Relaxed structures: WSi2 on Si(001), with segregated Sn

The contact is strained to fit the semiconductor's face, in one or more orientations, and the learned potential PET-MAD chose the terminations. DFT then relaxed each cell, with the semiconductor's middle held.

A periodic cell with two interfaces (Si154Sn2W30), relaxed in r2SCAN:
186
Lattice="-7.6929 0 0 -3.8464 -11.5393 0 -3.8479 -2.2876 36.2164" pbc="T T T"
Si -7.693 -9.616 0.68
Si -3.846 -9.616 0.68
Si -7.693 -5.77 0.68
Si -3.846 -5.77 0.68
Si -7.693 -1.923 0.68
Si -3.846 -1.923 0.68
Si -9.616 -9.616 2.04
Si -5.77 -9.616 2.04
Si -9.616 -5.77 2.04
Si -5.77 -5.77 2.04
Si -5.77 -1.923 2.04
Si -1.923 -1.923 2.04
Si -9.616 -11.539 3.4
Si -5.77 -11.539 3.4
Si -9.616 -7.693 3.4
Si -5.77 -7.693 3.4
Si -5.77 -3.846 3.4
Si -1.923 -3.846 3.4
Si -11.539 -11.539 4.76
Si -7.693 -11.539 4.76
Si -7.693 -7.693 4.76
Si -3.846 -7.693 4.76
Si -7.693 -3.846 4.76
Si -3.846 -3.846 4.76
Si -7.693 -9.632 6.112
Si -3.847 -9.617 6.062
Si -7.694 -5.756 6.118
Si -3.847 -5.786 6.149
Si -7.693 -1.917 6.163
Si -3.846 -1.915 6.167
Si -9.659 -9.646 7.426
Si -5.727 -9.647 7.426
Si -9.597 -5.776 7.509
Si -5.792 -5.777 7.508
Si -5.775 -1.899 7.563
Si -1.917 -1.899 7.563
Si -9.441 -7.76 8.777
Si -5.945 -7.761 8.777
Si -9.625 -11.476 8.911
Si -5.762 -11.477 8.912
Si -9.629 -3.86 8.903
Si -5.758 -3.86 8.901
Si -7.693 -10.91 10.173
Si -7.693 -8.404 10.216
Sn -3.846 -7.705 10.249
Si -7.692 -3.69 10.238
Si -11.538 -11.12 10.328
Si -3.849 -4.064 10.309
Si -10.237 -12.12 12.381
Si -5.146 -12.12 12.382
Si -8.977 -9.778 12.44
Si -6.406 -9.777 12.44
Si -8.954 -5.24 12.366
Si -6.429 -5.238 12.363
Si -5.126 -2.834 12.355
Si -2.563 -2.834 12.358
W -7.691 -12.062 12.492
W -11.538 -9.779 12.471
Si -10.187 -7.485 12.542
Si -5.196 -7.484 12.542
W -3.845 -5.24 12.463
W -7.692 -2.854 12.49
W -7.692 -7.508 12.585
W -11.538 -12.089 14.681
Si -8.965 -12.097 14.666
Si -6.417 -12.098 14.668
Si -10.257 -9.801 14.693
W -7.691 -9.798 14.743
Si -5.125 -9.8 14.694
Si -8.962 -7.49 14.75
Si -6.42 -7.492 14.749
W -3.845 -7.497 14.733
Si -10.252 -5.178 14.668
W -7.691 -5.164 14.7
Si -5.131 -5.176 14.667
Si -8.981 -2.873 14.673
Si -6.402 -2.874 14.672
W -3.845 -2.891 14.674
Si -12.812 -12.11 16.954
Si -10.263 -12.111 16.953
W -7.691 -12.116 16.967
W -11.537 -9.796 16.977
Si -8.963 -9.796 16.978
Si -6.42 -9.798 16.978
Si -10.265 -7.484 16.999
W -7.691 -7.481 17.005
Si -5.117 -7.483 16.999
Si -8.965 -5.177 16.971
Si -6.417 -5.178 16.971
W -3.844 -5.178 16.977
W -7.691 -2.872 16.968
Si -5.117 -2.874 16.959
Si -2.573 -2.876 16.96
W -11.538 -12.111 19.216
Si -8.964 -12.107 19.222
Si -6.419 -12.109 19.223
Si -10.266 -9.796 19.244
W -7.691 -9.796 19.245
Si -5.116 -9.794 19.244
Si -6.417 -2.876 19.25
W -3.845 -2.874 19.245
W -11.538 -7.476 19.255
Si -8.965 -7.481 19.269
Si -6.417 -7.483 19.268
Si -10.266 -5.179 19.262
W -7.691 -5.181 19.253
Si -5.117 -5.177 19.261
Si -8.966 -2.875 19.25
Si -12.809 -12.1 21.47
Si -10.266 -12.1 21.47
W -7.691 -12.094 21.488
W -11.538 -9.792 21.479
Si -8.973 -9.789 21.528
Si -6.411 -9.79 21.527
W -7.691 -7.502 21.54
Si -8.981 -5.177 21.548
Si -6.401 -5.178 21.547
W -3.845 -5.16 21.547
W -7.691 -2.887 21.519
Si -10.264 -7.494 21.556
Si -5.119 -7.493 21.554
Si -10.252 -2.875 21.553
Si -5.13 -2.874 21.552
W -11.537 -12.084 23.633
Si -9.043 -12.103 23.677
Si -6.34 -12.104 23.677
W -11.539 -7.528 23.73
W -7.691 -5.195 23.729
Si -12.824 -9.813 23.782
Si -10.252 -9.812 23.783
W -7.691 -9.813 23.751
Si -8.991 -7.469 23.841
Si -6.392 -7.469 23.84
W -3.844 -2.809 23.757
Si -10.257 -5.216 23.865
Si -5.127 -5.218 23.863
Si -8.953 -2.812 23.856
Si -6.429 -2.811 23.851
Si -7.692 -8.481 25.896
Si -3.844 -3.99 25.91
Sn -7.691 -11.908 25.969
Si -11.538 -11.191 26.002
Si -11.538 -8.686 26.047
Si -7.694 -4.37 25.984
Si -9.606 -8.119 27.308
Si -5.777 -8.119 27.307
Si -9.629 -4.197 27.318
Si -5.757 -4.198 27.317
Si -13.285 -11.836 27.441
Si -9.79 -11.836 27.441
Si -9.612 -6.159 28.656
Si -5.775 -6.158 28.655
Si -9.595 -2.28 28.71
Si -5.791 -2.281 28.709
Si -9.573 -9.95 28.791
Si -5.813 -9.949 28.791
Si -11.54 -9.965 30.105
Si -11.54 -6.142 30.051
Si -7.694 -6.14 30.054
Si -7.693 -2.301 30.1
Si -3.847 -2.271 30.068
Si -7.693 -9.98 30.156
Si -11.541 -11.904 31.457
Si -7.694 -11.904 31.457
Si -11.541 -8.057 31.457
Si -7.694 -8.057 31.457
Si -11.541 -4.211 31.457
Si -7.694 -4.211 31.457
Si -13.464 -11.904 32.817
Si -9.618 -11.904 32.817
Si -9.618 -8.057 32.817
Si -5.771 -8.057 32.817
Si -9.618 -4.211 32.817
Si -5.771 -4.211 32.817
Si -13.464 -9.98 34.176
Si -9.618 -9.98 34.176
Si -9.618 -6.134 34.176
Si -5.771 -6.134 34.176
Si -9.618 -2.288 34.176
Si -5.771 -2.288 34.176
Si -11.541 -9.98 35.536
Si -7.694 -9.98 35.536
Si -11.541 -6.134 35.536
Si -7.694 -6.134 35.536
Si -7.694 -2.288 35.536
Si -3.848 -2.288 35.536

A periodic cell with two interfaces (Si154Sn2W30), relaxed in r2SCAN:
186
Lattice="-7.6929 0 0 -3.8464 -11.5393 0 -1.9456 -0.9203 36.4059" pbc="T T T"
Si -7.693 -9.616 0.68
Si -3.846 -9.616 0.68
Si -7.693 -5.77 0.68
Si -3.846 -5.77 0.68
Si -7.693 -1.923 0.68
Si -3.846 -1.923 0.68
Si -9.616 -9.616 2.04
Si -5.77 -9.616 2.04
Si -9.616 -5.77 2.04
Si -5.77 -5.77 2.04
Si -5.77 -1.923 2.04
Si -1.923 -1.923 2.04
Si -9.616 -11.539 3.4
Si -5.77 -11.539 3.4
Si -9.616 -7.693 3.4
Si -5.77 -7.693 3.4
Si -5.77 -3.846 3.4
Si -1.923 -3.846 3.4
Si -11.539 -11.539 4.76
Si -7.693 -11.539 4.76
Si -7.693 -7.693 4.76
Si -3.846 -7.693 4.76
Si -7.693 -3.846 4.76
Si -3.846 -3.846 4.76
Si -7.691 -9.603 6.149
Si -3.851 -9.589 6.138
Si -7.691 -5.769 6.074
Si -3.848 -5.77 6.077
Si -7.7 -1.957 6.129
Si -3.847 -1.934 6.175
Si -9.62 -5.763 7.404
Si -5.764 -5.78 7.411
Si -9.626 -9.537 7.52
Si -5.761 -9.546 7.536
Si -5.808 -2.001 7.536
Si -1.894 -1.992 7.556
Si -9.776 -11.523 8.763
Si -5.62 -11.521 8.807
Si -9.596 -7.579 8.883
Si -5.809 -7.593 8.904
Si -5.798 -3.974 8.905
Si -1.878 -3.972 8.919
Si -3.847 -6.987 10.123
Si -3.846 -4.603 10.139
Si -7.715 -7.085 10.247
Sn -3.876 -0.488 10.153
Si -11.518 -11.108 10.263
Si -7.673 -4.519 10.259
Si -10.257 -8.141 12.45
Si -9.007 -10.443 12.519
Si -6.419 -10.396 12.495
Si -5.169 -8.202 12.459
Si -8.996 -5.842 12.506
Si -6.431 -5.825 12.49
W -3.868 -5.834 12.482
Si -5.171 -3.527 12.485
Si -2.571 -3.478 12.459
Si -6.42 -1.252 12.509
Si -1.324 -1.3 12.503
W -11.555 -10.479 12.587
W -7.709 -8.124 12.619
W -7.72 -3.555 12.646
W -3.876 -1.23 12.672
Si -4.514 -6.993 14.746
Si -12.207 -11.623 14.782
W -9.644 -11.609 14.832
Si -7.07 -11.607 14.799
Si -10.908 -9.31 14.791
Si -8.36 -9.3 14.8
W -5.78 -9.316 14.832
W -9.656 -6.991 14.81
Si -7.072 -7.003 14.772
Si -8.357 -4.686 14.784
W -5.777 -4.701 14.827
Si -3.225 -4.692 14.753
Si -7.069 -2.386 14.809
Si -4.522 -2.387 14.819
W -1.952 -2.379 14.851
W -11.558 -10.463 17.082
Si -8.996 -10.469 17.072
Si -6.43 -10.451 17.067
Si -5.15 -8.156 17.057
Si -10.277 -8.14 17.059
W -7.715 -8.146 17.071
Si -8.997 -5.856 17.059
Si -6.433 -5.835 17.065
W -3.868 -5.847 17.072
Si -5.154 -3.553 17.076
W -7.715 -3.544 17.083
Si -2.588 -3.535 17.067
Si -6.433 -1.224 17.08
W -3.873 -1.229 17.091
Si -1.308 -1.24 17.069
Si -12.203 -11.609 19.335
W -9.642 -11.614 19.324
Si -7.076 -11.626 19.341
Si -10.92 -9.314 19.327
Si -8.353 -9.298 19.337
W -5.787 -9.308 19.316
W -9.639 -6.994 19.324
Si -7.073 -7.003 19.339
Si -4.507 -6.986 19.33
Si -8.357 -4.682 19.346
W -5.792 -4.691 19.334
Si -3.227 -4.703 19.343
Si -7.077 -2.398 19.349
Si -4.51 -2.382 19.349
W -1.945 -2.392 19.335
W -11.556 -10.468 21.574
Si -8.992 -10.454 21.625
Si -6.436 -10.47 21.607
Si -10.284 -8.151 21.596
W -7.709 -8.158 21.555
Si -5.137 -8.15 21.588
Si -8.995 -5.851 21.623
W -3.884 -5.837 21.58
W -7.697 -3.547 21.595
Si -2.588 -3.533 21.634
Si -8.994 -1.238 21.607
Si -6.444 -1.227 21.614
W -3.88 -1.222 21.575
Si -6.435 -5.844 21.651
Si -5.146 -3.544 21.662
W -5.784 -9.306 23.734
W -9.644 -11.597 23.82
W -9.633 -6.982 23.76
W -1.95 -2.413 23.787
Si -7.087 -11.681 23.909
Si -12.191 -11.633 23.889
Si -10.931 -9.285 23.894
Si -8.335 -9.237 23.906
Si -7.089 -7.061 23.936
Si -4.489 -7.01 23.932
Si -8.356 -4.695 23.909
W -5.793 -4.701 23.924
Si -3.228 -4.712 23.908
Si -7.095 -2.396 23.946
Si -4.491 -2.336 23.957
Si -9.668 -10.97 26.144
Si -9.654 -6.021 26.147
Si -9.613 -3.454 26.159
Sn -5.769 -10.051 26.252
Si -5.787 -5.935 26.267
Si -5.786 -3.551 26.283
Si -7.756 -6.569 27.486
Si -3.836 -6.562 27.504
Si -7.731 -2.955 27.521
Si -3.826 -2.948 27.504
Si -11.407 -10.554 27.644
Si -7.871 -10.558 27.599
Si -7.745 -8.547 28.85
Si -11.524 -8.537 28.87
Si -7.706 -1 28.887
Si -3.878 -0.992 28.87
Si -7.707 -4.773 28.999
Si -3.87 -4.758 28.999
Si -5.792 -8.602 30.232
Si -9.632 -8.58 30.276
Si -9.636 -4.768 30.332
Si -5.789 -4.766 30.33
Si -5.788 -0.948 30.268
Si -1.948 -0.934 30.257
Si -9.638 -10.536 31.646
Si -5.792 -10.536 31.646
Si -9.638 -6.69 31.646
Si -5.792 -6.69 31.646
Si -9.638 -2.843 31.646
Si -5.792 -2.843 31.646
Si -11.562 -10.536 33.006
Si -7.715 -10.536 33.006
Si -7.715 -6.69 33.006
Si -3.869 -6.69 33.006
Si -7.715 -2.843 33.006
Si -3.869 -2.843 33.006
Si -11.562 -8.613 34.366
Si -7.715 -8.613 34.366
Si -7.715 -4.767 34.366
Si -3.869 -4.767 34.366
Si -7.715 -0.92 34.366
Si -3.869 -0.92 34.366
Si -9.638 -8.613 35.726
Si -5.792 -8.613 35.726
Si -9.638 -4.767 35.726
Si -5.792 -4.767 35.726
Si -5.792 -0.92 35.726
Si -1.946 -0.92 35.726
